Relaxed surfaces of HfZrO4 (Cmmm)

Miller indices refer to the conventional cell with roughly a = 6.8 Å, b = 6.8 Å, c = 3.2 Å. A slab's termination, or an adsorbate's site, needn't be the most stable one. Unless it was free, the lattice is the bulk crystal's, which may come from another functional.

A (010) slab (3 Hf, 12 O and 3 Zr atoms), relaxed in r2SCAN:
18
Lattice="3.2386 0 0 0 6.8559 0 0 0 24.53" pbc="T T F"
O 1.619 0 7.543
Hf 0 0 8.669
O 0 2.153 8.691
O 0 4.703 8.691
Zr 1.619 3.428 8.944
O 1.619 0 10.189
O 1.619 3.428 10.928
Zr 1.619 0 12.265
O 0 1.389 12.265
Hf 0 3.428 12.265
O 0 5.467 12.265
O 1.619 3.428 13.602
O 1.619 0 14.341
Zr 1.619 3.428 15.586
O 0 2.153 15.839
O 0 4.703 15.839
Hf 0 0 15.861
O 1.619 0 16.987

A (010) slab with F added as an adsorbate (1 F, 6 Hf, 24 O and 6 Zr atoms, net moment 1 μB), relaxed in r2SCAN with the first 24 atoms held:
37
Lattice="6.4771 0 0 0 6.8559 0 0 0 24.53" pbc="T T F"
O 1.619 0 6.293
O 4.858 0 6.293
Hf 0 0 7.419
Hf 3.239 0 7.419
O 0 2.153 7.441
O 3.239 2.153 7.441
O 0 4.703 7.441
O 3.239 4.703 7.441
Zr 1.619 3.428 7.694
Zr 4.858 3.428 7.694
O 1.619 0 8.939
O 4.858 0 8.939
O 1.619 3.428 9.678
O 4.858 3.428 9.678
Zr 1.619 0 11.015
Zr 4.858 0 11.015
O 0 1.389 11.015
O 3.239 1.389 11.015
Hf 0 3.428 11.015
Hf 3.239 3.428 11.015
O 0 5.467 11.015
O 3.239 5.467 11.015
O 1.619 3.428 12.352
O 4.858 3.428 12.352
O 4.858 0 13.089
O 1.62 0 13.154
Zr 4.858 3.429 14.324
Hf 3.324 0 14.531
Hf 6.391 0 14.532
O 3.278 2.11 14.497
O 6.437 2.109 14.497
O 3.278 4.747 14.496
O 6.437 4.747 14.497
Zr 1.619 3.428 14.586
O 1.619 0.001 15.663
O 4.858 0 15.741
F 1.619 3.428 16.502

A (010) slab (6 Hf, 24 O and 6 Zr atoms), relaxed in HSE06+D4 with the first 24 atoms held:
36
Lattice="6.4771 0 0 0 6.8559 0 0 0 24.53" pbc="T T F"
O 1.619 0 6.293
O 4.858 0 6.293
Hf 0 0 7.419
Hf 3.239 0 7.419
O 0 2.153 7.441
O 3.239 2.153 7.441
O 0 4.703 7.441
O 3.239 4.703 7.441
Zr 1.619 3.428 7.694
Zr 4.858 3.428 7.694
O 1.619 0 8.939
O 4.858 0 8.939
O 1.619 3.428 9.678
O 4.858 3.428 9.678
Zr 1.619 0 11.015
Zr 4.858 0 11.015
O 0 1.389 11.015
O 3.239 1.389 11.015
Hf 0 3.428 11.015
Hf 3.239 3.428 11.015
O 0 5.467 11.015
O 3.239 5.467 11.015
O 1.619 3.428 12.352
O 4.858 3.428 12.352
O 1.619 0 13.073
O 4.858 0 13.073
Zr 1.619 3.428 14.32
Zr 4.858 3.428 14.32
Hf 0 0 14.583
Hf 3.239 0 14.583
O 0 2.16 14.557
O 3.239 2.16 14.557
O 0 4.696 14.557
O 3.239 4.696 14.557
O 1.619 0 15.705
O 4.858 0 15.705

A (010) slab with F added as an adsorbate (1 F, 6 Hf, 24 O and 6 Zr atoms, net moment 1 μB), relaxed in HSE06+D4 with the first 24 atoms held:
37
Lattice="6.4771 0 0 0 6.8559 0 0 0 24.53" pbc="T T F"
O 1.619 0 6.293
O 4.858 0 6.293
Hf 0 0 7.419
Hf 3.239 0 7.419
O 0 2.153 7.441
O 3.239 2.153 7.441
O 0 4.703 7.441
O 3.239 4.703 7.441
Zr 1.619 3.428 7.694
Zr 4.858 3.428 7.694
O 1.619 0 8.939
O 4.858 0 8.939
O 1.619 3.428 9.678
O 4.858 3.428 9.678
Zr 1.619 0 11.015
Zr 4.858 0 11.015
O 0 1.389 11.015
O 3.239 1.389 11.015
Hf 0 3.428 11.015
Hf 3.239 3.428 11.015
O 0 5.467 11.015
O 3.239 5.467 11.015
O 1.619 3.428 12.352
O 4.858 3.428 12.352
O 4.858 0 13.076
O 1.62 0 13.162
Zr 4.858 3.429 14.31
Hf 3.334 0 14.491
Hf 6.381 0 14.491
O 3.279 2.114 14.473
O 6.436 2.114 14.473
Zr 1.619 3.428 14.55
O 3.279 4.742 14.473
O 6.436 4.742 14.473
O 1.619 0.001 15.66
O 4.858 0 15.704
F 1.619 3.428 16.463
